Relaxed point defects in InSe (R3m)

Each is one defect in a periodic cell, named by the atoms that it adds and removes. Nearby atoms may have rearranged, and its site needn't be the most stable one. Unless it was free, the lattice is the bulk crystal's, which may come from another functional.

One In vacancy (In23Se24, charge -1), relaxed in r2SCAN+rVV10:
47
Lattice="-8.0374 2.3202 -8.4164 -2.0094 -8.1207 -8.4164 -10.0468 1.1601 8.4164" pbc="T T T"
In -10.051 -5.803 -15.471
Se -11.788 -4.775 -13.366
Se -8.313 -4.799 -13.354
Se -10.042 -3.496 -9.759
Se -6.061 -3.501 -9.787
Se -14.067 -3.473 -9.729
Se -3.766 -7.096 -9.15
Se -8.038 0.283 -9.152
In -8.037 -4.644 -8.459
In -16.045 -4.677 -8.424
In -12.05 -4.625 -8.438
In -10.081 -1.2 -8.434
In -16.05 -4.672 -5.66
In -8.024 -4.634 -5.656
In -4.013 -4.575 -5.656
In -10.082 -1.193 -5.669
In -5.971 -1.19 -5.666
In -12.053 -4.636 -5.635
In -14.065 -1.165 -5.619
Se -8.029 0.283 -4.957
Se -12.058 0 -4.356
Se -8.03 -6.934 -4.345
Se -14.068 -3.492 -4.341
Se -10.03 -3.498 -4.348
Se -6.047 -3.488 -4.329
Se -1.995 -3.459 -4.328
Se -16.082 0 -4.346
Se -4 -0.003 -4.325
Se -6.034 1.175 -1.353
Se -12.061 -2.3 -1.322
Se -8.031 -2.322 -1.306
Se -4.034 -2.327 -1.308
Se -14.056 1.149 -1.337
Se -10.034 1.166 -1.282
Se -10.322 -5.954 -0.717
In -6.022 -3.483 -0.009
In -14.081 -3.422 -0.013
In -10.06 -3.435 0
In -16.035 -0.04 -0.024
In -12.063 0.003 -0.019
In -8.008 0.001 -0.024
In -4.064 -0.008 -0.017
In -4.051 -0.009 2.749
In -10.057 -3.448 2.76
In -12.057 0.003 2.782
In -8.015 0.001 2.779
Se -10.032 1.16 4.049

One In vacancy (In23Se24, charge -3), relaxed in r2SCAN+rVV10:
47
Lattice="-8.0374 2.3202 -8.4164 -2.0094 -8.1207 -8.4164 -10.0468 1.1601 8.4164" pbc="T T T"
In -10.148 -5.832 -15.723
Se -8.192 -4.729 -13.006
Se -11.985 -4.657 -12.841
Se -14.077 -3.473 -9.71
Se -10.045 -3.481 -9.713
Se -6.021 -3.486 -9.728
Se -3.971 -6.972 -9.639
Se -8.014 0.075 -9.592
In -12.059 -4.632 -8.464
In -8.021 -4.635 -8.461
In -4.036 -4.695 -8.419
In -16.102 -4.615 -8.392
In -6.07 -1.167 -8.423
In -9.976 -1.136 -8.426
In -12.056 -4.633 -5.675
In -8.02 -4.629 -5.663
In -4.017 -4.714 -5.624
In -16.122 -4.602 -5.611
In -18.079 -1.22 -5.61
In -14.04 -1.15 -5.64
In -9.951 -1.115 -5.638
In -6.078 -1.14 -5.635
Se -8.011 0.082 -4.476
Se -8.054 -6.954 -4.405
Se -14.036 -3.471 -4.373
Se -10.047 -3.497 -4.403
Se -6.028 -3.487 -4.381
Se -2.007 -3.472 -4.378
Se -16.053 0.008 -4.373
Se -12.032 0.017 -4.407
Se -4.013 -0.001 -4.381
Se -12.058 -2.326 -1.258
Se -8.034 -2.341 -1.286
Se -4.006 -2.306 -1.25
Se -10.058 1.148 -1.285
Se -14.071 1.167 -1.262
Se -6.038 1.159 -1.296
Se -10.176 -5.873 -1.044
In -10.042 -3.518 0.027
In -6.011 -3.48 -0.01
In -12.077 -0.01 -0.009
In -8.027 -0.019 -0.041
In -3.96 0.057 -0.007
In -8.031 -0.012 2.746
In -12.074 -0.009 2.769
In -3.925 0.068 2.787
Se -10.042 1.16 4.008

One In vacancy (In23Se24, charge -2, atomic moments summing to 0.7 μB), relaxed in r2SCAN+rVV10:
47
Lattice="-8.0374 2.3202 -8.4164 -2.0094 -8.1207 -8.4164 -10.0468 1.1601 8.4164" pbc="T T T"
In -10.064 -5.81 -15.527
Se -8.261 -4.767 -13.206
Se -11.866 -4.722 -13.163
Se -6.057 -3.499 -9.784
Se -14.054 -3.476 -9.724
Se -10.044 -3.498 -9.741
Se -3.861 -7.036 -9.349
Se -8.03 0.179 -9.335
In -8.029 -4.642 -8.461
In -16.064 -4.643 -8.419
In -12.047 -4.632 -8.444
In -4.052 -4.616 -8.428
In -10.043 -1.185 -8.426
In -6.023 -1.202 -8.436
In -8.019 -4.634 -5.652
In -6.012 -1.184 -5.653
In -16.08 -4.64 -5.643
In -12.053 -4.64 -5.643
In -4.032 -4.621 -5.644
In -14.054 -1.162 -5.628
In -10.026 -1.177 -5.648
Se -8.015 0.203 -4.77
Se -8.047 -6.941 -4.355
Se -14.055 -3.485 -4.351
Se -10.037 -3.508 -4.358
Se -2.001 -3.467 -4.356
Se -16.069 0.003 -4.358
Se -12.047 0.008 -4.382
Se -6.046 -3.488 -4.329
Se -4.006 -0.001 -4.348
Se -12.062 -2.307 -1.293
Se -8.025 -2.314 -1.302
Se -4.022 -2.319 -1.284
Se -14.063 1.157 -1.301
Se -10.048 1.158 -1.282
Se -6.044 1.173 -1.34
Se -10.233 -5.902 -0.892
In -10.045 -3.466 -0.002
In -6.016 -3.481 -0.015
In -12.071 -0.003 -0.013
In -8.014 0.003 -0.029
In -4.034 0.022 -0.016
In -10.047 -3.487 2.771
In -12.067 -0.002 2.78
In -8.022 -0.003 2.772
In -4.012 0.031 2.763
Se -10.04 1.155 4.039

One Se vacancy (In24Se23, charge -2), relaxed in r2SCAN+rVV10:
47
Lattice="-8.0374 2.3202 -8.4164 -2.0094 -8.1207 -8.4164 -10.0468 1.1601 8.4164" pbc="T T T"
In -9.928 -5.361 -13.913
Se -12.227 -4.569 -12.739
Se -8.067 -0.028 -9.775
Se -4.057 -6.936 -9.741
Se -14.089 -3.469 -9.691
Se -10.043 -3.512 -9.688
Se -6.047 -3.511 -9.696
In -10.03 -1.155 -8.452
In -8.036 -4.659 -8.387
In -4.025 -4.666 -8.395
In -12.088 -4.641 -8.434
In -14.078 -1.169 -8.385
In -16.084 -4.702 -8.332
In -8.126 2.259 -8.316
In -11.974 -4.628 -5.656
In -9.961 -1.049 -5.659
In -6.023 -1.007 -5.686
In -7.984 -4.615 -5.604
In -3.992 -4.594 -5.599
In -14.045 -1.145 -5.592
In -16.153 -4.235 -5.515
In -18.024 -1.982 -5.461
Se -8.078 -6.968 -4.386
Se -1.893 -3.576 -4.415
Se -9.978 -3.404 -4.395
Se -6.004 -3.342 -4.396
Se -16.138 -0.12 -4.384
Se -12.009 0.045 -4.386
Se -7.994 0.206 -4.424
Se -4.041 0.186 -4.429
Se -13.884 -3.455 -4.335
Se -10.086 -5.901 -1.266
Se -4.036 -2.33 -1.288
Se -14.057 1.111 -1.32
Se -6.091 1.152 -1.265
Se -12.007 -2.369 -1.17
Se -8.115 -2.379 -1.179
Se -10.078 1.13 -1.227
In -16.104 0.015 -0.066
In -8.072 -0.045 0.047
In -4.019 0.009 -0.048
In -12.105 -0.031 0.05
In -10.068 -3.67 0.195
In -4.042 0.028 2.736
In -8.081 -0.102 2.832
In -12.08 -0.017 2.839
Se -10.05 1.175 4.044

One Se vacancy (In24Se23, charge -4), relaxed in r2SCAN+rVV10:
47
Lattice="-8.0374 2.3202 -8.4164 -2.0094 -8.1207 -8.4164 -10.0468 1.1601 8.4164" pbc="T T T"
In -9.555 -5.621 -13.929
Se -11.981 -4.665 -12.891
Se -4.102 -6.902 -9.905
Se -8.037 -0.01 -9.778
Se -10.096 -3.513 -9.743
Se -6.077 -3.451 -9.727
Se -14.293 -3.581 -9.363
In -8.068 -4.635 -8.463
In -10.002 -1.159 -8.49
In -12.108 -4.655 -8.408
In -6.062 -1.126 -8.411
In -2.153 -8.084 -8.344
In -16.482 -4.405 -7.607
In -7.977 -4.678 -5.688
In -3.869 -4.697 -5.746
In -9.963 -1.185 -5.705
In -11.997 -4.674 -5.644
In -17.862 -1.666 -5.585
In -14.029 -1.166 -5.618
In -5.977 -1.206 -5.623
Se -7.983 -7.004 -4.486
Se -5.932 -3.609 -4.455
Se -13.962 -3.492 -4.469
Se -11.959 0.052 -4.476
In -16.785 -4.243 -4.36
Se -1.877 -3.629 -4.432
Se -9.955 -3.517 -4.406
Se -3.96 -0.164 -4.395
Se -8.02 -0.06 -4.427
Se -15.975 0.032 -4.336
Se -12.192 -2.15 -1.478
Se -7.962 -2.328 -1.415
Se -4.031 -2.376 -1.294
Se -10.095 1.152 -1.281
Se -6.086 1.169 -1.325
Se -10.15 -5.664 -1.145
Se -14.137 1.429 -0.977
In -14.03 -3.469 -0.144
In -8.082 -0.087 -0.064
In -3.988 0.016 -0.141
In -6.073 -3.479 0.025
In -12.149 0.024 0.007
In -10.138 -3.219 0.057
In -3.898 0.025 2.646
In -8.017 -0.09 2.719
In -12.013 -0.126 2.782
Se -9.988 1.103 4.007

One Se vacancy (In24Se23, charge -3, atomic moments summing to 0.6 μB), relaxed in r2SCAN+rVV10:
47
Lattice="-8.0374 2.3202 -8.4164 -2.0094 -8.1207 -8.4164 -10.0468 1.1601 8.4164" pbc="T T T"
In -9.649 -5.484 -13.957
Se -12.047 -4.643 -12.86
Se -4.084 -6.913 -9.846
Se -8.041 -0.027 -9.775
Se -10.077 -3.511 -9.715
Se -6.059 -3.468 -9.736
Se -14.249 -3.562 -9.463
In -10.015 -1.153 -8.472
In -12.109 -4.651 -8.422
In -8.044 -4.642 -8.446
In -6.06 -1.148 -8.423
In -16.354 -4.477 -7.73
In -11.986 -4.669 -5.651
In -7.977 -4.674 -5.663
In -3.952 -4.661 -5.688
In -14.023 -1.175 -5.655
In -9.961 -1.121 -5.676
In -18.071 -1.666 -5.614
In -5.995 -1.168 -5.634
Se -8.009 -7.011 -4.452
In -16.62 -4.211 -4.445
Se -1.922 -3.593 -4.413
Se -9.951 -3.478 -4.42
Se -5.979 -3.538 -4.4
Se -13.876 -3.441 -4.396
Se -16.085 -0.073 -4.446
Se -3.975 -0.09 -4.411
Se -11.998 0.046 -4.439
Se -7.989 0.074 -4.444
Se -12.107 -2.24 -1.35
Se -10.092 -5.799 -1.261
Se -4.021 -2.357 -1.323
Se -8.034 -2.332 -1.333
Se -10.087 1.155 -1.291
Se -6.077 1.168 -1.323
Se -14.102 1.347 -1.013
In -14.059 -3.483 -0.082
In -4.001 0.006 -0.117
In -10.106 -3.47 -0.004
In -6.041 -3.487 -0.013
In -12.099 0.011 0.029
In -8.077 -0.038 -0.045
In -0.092 0.004 0.044
In -8.03 -0.085 2.742
In -3.944 0.01 2.674
In -12.005 -0.071 2.801
Se -9.986 1.125 4.04

One interstitial In atom (In25Se24, charge +1), relaxed in r2SCAN+rVV10:
49
Lattice="-8.0374 2.3202 -8.4164 -2.0094 -8.1207 -8.4164 -10.0468 1.1601 8.4164" pbc="T T T"
In -9.985 -5.793 -16.626
In -10.021 -5.805 -13.871
Se -12.052 -4.629 -12.666
Se -7.988 -4.608 -12.711
Se -14.107 -3.499 -9.685
Se -6.035 -3.516 -9.716
Se -10.007 -3.447 -9.667
Se -4.021 -7.014 -9.491
Se -7.965 -0.078 -9.36
In -16.115 -4.696 -8.467
In -12.047 -4.63 -8.472
In -8.017 -4.662 -8.389
In -4.046 -4.601 -8.382
In -14.196 -1.26 -8.287
In -5.879 -1.322 -8.288
In -10.046 -1.271 -8.182
In -16.103 -4.595 -5.688
In -12.048 -4.571 -5.697
In -18.023 -1.214 -5.714
In -8.039 -4.668 -5.59
In -4.102 -4.697 -5.623
In -6.027 -1.288 -5.537
In -14.125 -1.181 -5.511
In -12.064 2.304 -5.465
In -10.041 -1.205 -5.424
Se -2.011 -3.44 -4.611
Se -3.961 -0.002 -4.501
Se -8.099 -6.982 -4.308
Se -10.062 -3.571 -4.279
Se -14.076 -3.549 -4.35
Se -16.149 0.01 -4.311
Se -7.977 -0.043 -4.26
Se -6.037 -3.567 -4.233
Se -12.095 -0.04 -4.249
In -1.908 -1.282 -2.682
Se -14.164 1.129 -1.359
Se -9.945 1.192 -1.367
Se -10.12 -5.883 -1.296
Se -12.082 -2.414 -1.344
Se -8.025 -2.383 -1.317
Se -5.953 1.135 -1.255
Se -4.064 -2.407 -1.005
In -12.037 -0.001 -0.329
In -10.045 -3.539 -0.077
In -7.997 -0.053 -0.068
In -4.067 -0.018 0.188
In -12.095 0.023 2.408
In -7.976 -0.069 2.709
Se -10.079 1.125 3.793

One interstitial In atom (In25Se24, charge +3), relaxed in r2SCAN+rVV10:
49
Lattice="-8.0374 2.3202 -8.4164 -2.0094 -8.1207 -8.4164 -10.0468 1.1601 8.4164" pbc="T T T"
In -9.981 -5.733 -16.584
In -10.019 -5.776 -13.828
Se -7.965 -4.609 -12.67
Se -12.034 -4.558 -12.641
Se -14.076 -3.476 -9.708
Se -6.051 -3.493 -9.728
Se -10.038 -3.403 -9.667
Se -4.034 -7.068 -9.513
Se -8.157 0.058 -9.475
In -12.046 -4.632 -8.455
In -16.087 -4.648 -8.449
In -8.055 -4.644 -8.409
In -14.166 -1.223 -8.374
In -10.072 -1.259 -8.149
In -4.1 -4.685 -5.653
In -12.057 -4.553 -5.653
In -16.055 -4.548 -5.655
In -17.987 -1.201 -5.651
In -8.079 -4.66 -5.623
In -6.101 -1.225 -5.639
In -14.025 -1.138 -5.561
In -10.024 -1.195 -5.39
In -12.062 2.364 -5.398
Se -2.008 -3.348 -4.595
Se -3.885 -0.082 -4.605
Se -6.044 -3.501 -4.355
Se -8.115 -6.927 -4.268
Se -10.057 -3.567 -4.254
Se -14.057 -3.484 -4.331
Se -16.072 0 -4.324
Se -12.061 0.003 -4.232
Se -7.957 -0.018 -4.241
In -2.013 -1.189 -2.799
Se -12.042 -2.446 -1.438
Se -14.165 1.22 -1.422
Se -9.914 1.229 -1.411
Se -10.112 -5.847 -1.251
Se -8.037 -2.334 -1.287
Se -5.962 1.143 -1.248
Se -3.939 -2.264 -1.078
In -12.026 0.002 -0.51
In -10.054 -3.502 -0.033
In -14.05 -3.388 -0.039
In -15.985 -0.047 -0.04
In -8.013 -0.003 -0.03
In -4.098 0.053 0.256
In -12.033 -0.009 2.23
In -7.965 -0.056 2.766
Se -10.186 1.078 3.844

One interstitial In atom (In25Se24, charge -1), loosely relaxed in r2SCAN+rVV10:
49
Lattice="-8.0374 2.3202 -8.4164 -2.0094 -8.1207 -8.4164 -10.0468 1.1601 8.4164" pbc="T T T"
In -9.932 -5.818 -16.604
In -10.1 -5.78 -13.838
Se -8.006 -4.58 -12.762
Se -12.15 -4.633 -12.652
Se -6.007 -3.485 -9.755
Se -14.071 -3.444 -9.67
Se -9.939 -3.33 -9.657
Se -3.914 -7.015 -9.537
Se -7.729 -0.061 -9.325
In -16.056 -4.706 -8.45
In -7.966 -4.584 -8.396
In -11.975 -4.507 -8.44
In -14.105 -1.189 -8.315
In -9.849 -1.147 -8.183
In -16.125 -4.707 -5.654
In -4.199 -4.744 -5.685
In -12.067 -4.553 -5.669
In -8.056 -4.614 -5.603
In -14.194 -1.176 -5.547
In -6.402 -1.149 -5.539
In -12.127 2.322 -5.511
In -10.061 -1.13 -5.422
Se -2.103 -3.504 -4.651
Se -14.119 -3.528 -4.355
Se -4.139 -0.042 -4.39
Se -8.151 -6.943 -4.347
Se -10.073 -3.518 -4.279
Se -6.063 -3.532 -4.276
Se -16.198 0.046 -4.337
Se -12.178 -0.018 -4.289
Se -8.213 0.121 -4.016
In -1.697 -1.282 -2.807
Se -14.026 1.23 -1.473
Se -12.025 -2.316 -1.368
Se -9.738 1.371 -1.42
Se -7.957 -2.325 -1.326
Se -10.068 -5.833 -1.235
Se -5.876 1.196 -1.248
Se -3.94 -2.364 -1.014
In -11.822 0.197 -0.318
In -10.015 -3.45 -0.104
In -7.923 0.011 -0.065
In -14.029 -3.384 -0.023
In -3.967 0.028 0.137
In -15.418 -0.287 0.286
In -12.93 -0.328 2.132
In -10.034 -3.493 2.666
In -8.063 -0.014 2.7
Se -10.286 1.078 3.482

One interstitial In atom (In25Se24, charge -3), relaxed in r2SCAN+rVV10:
49
Lattice="-8.0374 2.3202 -8.4164 -2.0094 -8.1207 -8.4164 -10.0468 1.1601 8.4164" pbc="T T T"
In -10.139 -5.795 -13.945
Se -8.194 -4.649 -12.629
Se -12.115 -4.758 -12.526
Se -6.886 -3.064 -10.103
Se -4.16 -7.067 -9.694
Se -8.103 0.188 -9.602
Se -14.347 -3.659 -9.519
Se -10.304 -3.5 -9.545
In -16.454 -5.14 -8.393
In -8.06 -4.66 -8.439
In -10.051 -1.15 -8.434
In -6.131 -1.153 -8.445
In -2.161 -7.971 -8.296
In -14.033 -1.367 -8.279
In -12.267 -4.548 -8.204
In -5.056 -5.148 -7.867
In -8.002 -4.568 -5.675
In -16.078 -4.326 -5.668
In -5.934 -1.187 -5.665
In -10.037 -1.121 -5.65
In -3.647 -4.756 -5.5
In -13.988 -1.116 -5.518
In -12.094 -4.515 -5.424
In -18.124 -1.143 -5.414
Se -8.011 -6.888 -4.361
Se -5.937 -3.511 -4.406
Se -7.987 -0.064 -4.376
Se -16.028 0.101 -4.356
Se -4.043 0.129 -4.387
Se -10.006 -3.396 -4.295
Se -11.979 0.097 -4.349
Se -14.053 -3.31 -4.026
Se -1.878 -3.316 -4.044
Se -13.998 0.403 -1.507
In -13.98 -2.382 -1.414
Se -11.273 -2.052 -1.401
Se -4.107 -2.487 -1.286
Se -6.118 1.097 -1.258
Se -10.196 -5.733 -1.186
Se -10.059 1.296 -1.071
Se -7.926 -2.402 -1.027
In -4.114 -0.153 -0.031
In -11.96 -0.073 0.137
In -8.079 -0.011 0.068
In -9.982 -3.57 0.239
In -3.968 0.136 2.74
In -8.038 0.114 2.823
In -12.071 0.047 2.92
Se -10.036 1.237 4.154

One interstitial In atom (In25Se24, charge +2, atomic moments summing to 0.7 μB), relaxed in r2SCAN+rVV10:
49
Lattice="-8.0374 2.3202 -8.4164 -2.0094 -8.1207 -8.4164 -10.0468 1.1601 8.4164" pbc="T T T"
In -9.985 -5.751 -16.617
In -10.018 -5.778 -13.859
Se -12.037 -4.576 -12.659
Se -7.971 -4.602 -12.698
Se -14.082 -3.467 -9.705
Se -6.042 -3.494 -9.729
Se -10.02 -3.408 -9.674
Se -4.031 -7.02 -9.503
Se -8.074 0.015 -9.46
In -16.097 -4.645 -8.469
In -12.043 -4.613 -8.466
In -8.037 -4.64 -8.407
In -14.172 -1.225 -8.333
In -10.055 -1.242 -8.183
In -16.069 -4.552 -5.682
In -12.053 -4.555 -5.677
In -18.005 -1.191 -5.672
In -8.054 -4.651 -5.612
In -4.092 -4.67 -5.639
In -6.075 -1.242 -5.622
In -14.071 -1.146 -5.537
In -10.027 -1.184 -5.423
In -12.061 2.351 -5.427
Se -2.008 -3.369 -4.598
Se -3.925 -0.036 -4.592
Se -8.105 -6.936 -4.285
Se -10.057 -3.552 -4.281
Se -14.063 -3.504 -4.341
Se -6.037 -3.511 -4.308
Se -16.105 0.02 -4.315
Se -7.962 -0.016 -4.261
Se -12.071 -0.006 -4.245
In -1.999 -1.189 -2.763
Se -12.06 -2.426 -1.4
Se -14.16 1.198 -1.398
Se -9.921 1.228 -1.394
Se -10.117 -5.841 -1.275
Se -8.029 -2.343 -1.297
Se -5.955 1.151 -1.256
Se -4.009 -2.315 -1.042
In -12.026 0.009 -0.447
In -10.047 -3.501 -0.047
In -14.07 -3.394 -0.004
In -15.977 -0.076 0.01
In -8.001 -0.012 -0.048
In -4.084 0.037 0.226
In -12.054 0.013 2.292
In -7.968 -0.045 2.741
Se -10.135 1.112 3.814

One interstitial In atom (In25Se24, charge -2, atomic moments summing to 0.5 μB), loosely relaxed in r2SCAN+rVV10:
49
Lattice="-8.0374 2.3202 -8.4164 -2.0094 -8.1207 -8.4164 -10.0468 1.1601 8.4164" pbc="T T T"
In -10.145 -5.834 -13.918
Se -8.078 -4.722 -12.726
Se -12.092 -4.763 -12.507
Se -6.982 -2.958 -10.162
Se -4.107 -6.953 -9.671
Se -14.225 -3.564 -9.6
Se -8.139 0.217 -9.552
Se -10.233 -3.517 -9.513
In -16.222 -4.857 -8.412
In -7.912 -4.67 -8.419
In -14.013 -1.247 -8.36
In -10.056 -1.171 -8.382
In -6.235 -1.196 -8.387
In -2.168 -7.953 -8.26
In -12.203 -4.576 -8.239
In -4.968 -4.972 -7.93
In -16.108 -4.689 -5.624
In -8.07 -4.589 -5.642
In -6.02 -1.273 -5.61
In -10.068 -1.156 -5.591
In -14.002 -1.108 -5.6
In -3.708 -4.77 -5.474
In -12.092 -4.606 -5.473
In -18.071 -1.172 -5.452
Se -5.979 -3.561 -4.354
Se -16.004 0.08 -4.368
Se -8.021 -6.918 -4.341
Se -10.079 -3.44 -4.256
Se -8.018 -0.08 -4.315
Se -4.045 -0.052 -4.324
Se -12.041 0.061 -4.325
Se -14.159 -3.405 -4.243
Se -1.856 -3.44 -4.044
In -14.142 -2.206 -1.656
Se -11.356 -2.059 -1.439
Se -4.037 -2.397 -1.263
Se -6.092 1.105 -1.265
Se -14.072 0.816 -1.217
Se -10.135 -5.79 -1.143
Se -7.961 -2.369 -1.094
Se -10.096 1.263 -1.093
In -4.065 -0.051 -0.004
In -8.078 0.012 0.043
In -10.005 -3.521 0.19
In -11.966 -0.116 0.165
In -8.031 0.091 2.809
In -3.969 0.102 2.789
In -12.026 -0.072 2.945
Se -10.035 1.186 4.173

One interstitial Se atom (In24Se25, charge +2), relaxed in r2SCAN+rVV10:
49
Lattice="-8.0374 2.3202 -8.4164 -2.0094 -8.1207 -8.4164 -10.0468 1.1601 8.4164" pbc="T T T"
In -10.011 -5.792 -14.148
Se -12.05 -4.662 -12.872
Se -8.102 -4.67 -12.781
Se -6.312 -3.634 -10.236
Se -10.048 -3.496 -9.652
Se -4.04 -6.989 -9.619
Se -14.03 -3.486 -9.598
Se -8.057 0.02 -9.637
In -12.024 -4.677 -8.356
In -16.078 -4.591 -8.373
In -8.013 -4.647 -8.405
In -14.026 -1.152 -8.357
In -10.067 -1.198 -8.38
Se -4.738 -2.757 -7.054
In -12.027 -4.688 -5.582
In -16.095 -4.609 -5.598
In -8.02 -4.648 -5.594
In -18.091 -1.19 -5.61
In -10.085 -1.198 -5.626
In -14.016 -1.131 -5.588
In -4.108 -4.465 -4.963
In -5.901 -1.342 -4.969
Se -14.045 -3.477 -4.352
Se -16.075 0.016 -4.379
Se -8.033 0.009 -4.444
Se -8.043 -6.958 -4.315
Se -10.037 -3.485 -4.341
Se -12.017 0.018 -4.303
Se -1.887 -3.397 -4.237
Se -3.874 0.067 -4.244
Se -6.279 -3.632 -3.811
Se -11.871 -2.191 -1.383
Se -9.992 -5.761 -1.323
Se -3.996 -2.31 -1.251
Se -9.978 1.204 -1.322
Se -6.048 1.151 -1.259
Se -13.875 1.267 -1.347
Se -8.02 -2.294 -1.164
In -14.113 -3.29 -0.835
In -15.936 -0.141 -0.802
In -11.959 -6.902 -0.04
In -10.03 -3.496 0.035
In -4.089 -0.013 0.046
In -11.943 0.06 0.035
In -8.054 0.049 0.055
In -11.974 0.041 2.802
In -4.09 -0.022 2.799
In -8.06 0.056 2.827
Se -10.017 1.173 4.185

One interstitial Se atom (In24Se25, charge -2), loosely relaxed in r2SCAN+rVV10:
49
Lattice="-8.0374 2.3202 -8.4164 -2.0094 -8.1207 -8.4164 -10.0468 1.1601 8.4164" pbc="T T T"
In -10.135 -5.66 -14.225
Se -8.136 -4.616 -12.851
Se -12.094 -4.749 -12.626
Se -6.358 -3.386 -10.121
Se -3.924 -7.045 -9.835
Se -8.054 -0.168 -9.808
Se -10.25 -3.462 -9.694
Se -14.138 -3.472 -9.64
In -8.049 2.091 -8.559
In -8.045 -4.494 -8.537
In -6.075 -1.427 -8.473
In -16.112 -4.692 -8.373
In -12.145 -4.642 -8.351
In -10.063 -1.158 -8.428
In -14.058 -1.133 -8.383
Se -5.087 -4.29 -7.248
In -8.08 -4.486 -5.725
In -6.175 -1.154 -5.672
In -16.123 -4.621 -5.602
In -12.126 -4.586 -5.584
In -14.124 -1.118 -5.609
In -10.081 -1.089 -5.636
In -4.235 -4.551 -4.886
Se -8.028 -6.832 -4.437
Se -10.136 -3.405 -4.351
Se -4.115 -0.011 -4.392
Se -12.112 0.082 -4.407
Se -8.116 0.127 -4.391
Se -14.136 -3.435 -4.315
Se -16.087 0.083 -4.339
Se -1.961 -3.415 -4.238
Se -6.374 -3.274 -4.033
Se -11.969 -2.328 -1.316
Se -7.956 -2.223 -1.253
Se -10.023 -5.816 -1.236
Se -4.04 -2.268 -1.219
Se -14.104 1.098 -1.185
Se -10.098 1.161 -1.187
Se -6.048 1.215 -1.245
In -3.921 0.162 -0.056
In -9.943 -3.421 -0.023
In -12.087 -0.117 0.03
In -8.033 0.065 0.044
In -12.884 -4.211 0.554
In -4.017 0.102 2.72
In -10.088 -3.44 2.751
In -12.109 0.008 2.806
In -8.045 0.064 2.804
Se -10.082 1.192 4.066

One interstitial Se atom (In24Se25, charge -4), relaxed in r2SCAN+rVV10:
49
Lattice="-8.0374 2.3202 -8.4164 -2.0094 -8.1207 -8.4164 -10.0468 1.1601 8.4164" pbc="T T T"
In -10.542 -5.627 -14.249
Se -8.301 -4.632 -12.918
Se -12.26 -4.65 -12.18
Se -6.169 -3.532 -10.098
Se -8.074 -0.27 -9.937
Se -3.711 -7.256 -9.762
Se -10.197 -3.448 -9.671
Se -14.121 -3.413 -9.553
In -6.073 -1.437 -8.632
In -7.981 -4.474 -8.532
In -16.279 -4.577 -8.446
In -12.121 -4.615 -8.362
In -10.034 -1.104 -8.435
In -14.097 -1.09 -8.303
Se -5.123 -4.695 -7.12
In -6.201 -1.117 -5.826
In -16.294 -4.551 -5.693
In -8.072 -4.463 -5.718
In -12.166 -4.58 -5.604
In -10.079 -1.066 -5.645
In -14.125 -1.09 -5.536
In -4.323 -4.592 -4.718
Se -4.16 0.034 -4.511
Se -8.029 -6.81 -4.437
Se -14.21 -3.471 -4.36
Se -10.181 -3.389 -4.384
Se -2.011 -3.388 -4.358
Se -8.085 0.088 -4.427
Se -16.12 0.079 -4.285
Se -12.085 0.068 -4.348
Se -6.405 -3.159 -4.062
Se -9.825 -5.578 -1.633
Se -12.091 -2.297 -1.315
Se -4.069 -2.253 -1.157
Se -7.983 -2.188 -1.198
Se -14.096 1.178 -1.238
Se -10.028 1.173 -1.177
Se -5.968 1.207 -1.15
In -10.05 -3.445 -0.087
In -17.542 3.1 -0.066
In -12.088 -0.067 -0.044
In -7.985 0.074 0.098
In -3.763 0.182 0.059
In -12.836 -4.418 0.58
In -10.091 -3.471 2.705
In -12.144 0.05 2.719
In -8.036 0.056 2.848
In -3.879 0.152 2.834
Se -10.126 1.192 4.032

One interstitial Se atom (In24Se25, charge -1, atomic moments summing to 0.6 μB), relaxed in r2SCAN+rVV10:
49
Lattice="-8.0374 2.3202 -8.4164 -2.0094 -8.1207 -8.4164 -10.0468 1.1601 8.4164" pbc="T T T"
In -10.115 -5.761 -14.108
Se -8.122 -4.625 -12.813
Se -12.073 -4.77 -12.596
Se -6.313 -3.362 -10.058
Se -4.026 -7.177 -9.973
Se -14.131 -3.481 -9.654
Se -10.201 -3.449 -9.671
Se -8.047 -0.032 -9.684
In -8.012 -4.511 -8.517
In -16.11 -4.681 -8.385
In -12.127 -4.63 -8.366
In -6.085 -1.374 -8.447
In -14.082 -1.158 -8.38
In -10.072 -1.137 -8.416
Se -4.961 -4.245 -7.138
In -8.05 -4.53 -5.701
In -16.123 -4.624 -5.61
In -12.117 -4.591 -5.599
In -6.141 -1.217 -5.648
In -14.107 -1.129 -5.608
In -10.104 -1.113 -5.63
In -4.144 -4.567 -4.774
Se -8.027 -6.866 -4.411
Se -10.107 -3.433 -4.363
Se -4.102 -0.02 -4.406
Se -16.094 0.07 -4.36
Se -12.111 0.085 -4.392
Se -8.104 0.059 -4.37
Se -14.131 -3.448 -4.322
Se -1.912 -3.392 -4.157
Se -6.335 -3.329 -4.002
Se -11.868 -2.203 -1.497
Se -10.031 -5.807 -1.263
Se -6.068 1.207 -1.254
Se -8.03 -2.273 -1.195
Se -4.07 -2.29 -1.226
Se -14.118 1.111 -1.192
Se -10.102 1.169 -1.2
In -13.153 -4.025 -0.094
In -0.028 -0.055 -0.06
In -10.041 -3.464 0.014
In -12.098 -0.073 0.027
In -8.054 0.059 0.035
In -3.993 0.109 -0.043
In -4.009 0.102 2.743
In -10.088 -3.44 2.809
In -12.095 -0.011 2.811
In -8.041 0.066 2.793
Se -10.072 1.192 4.054
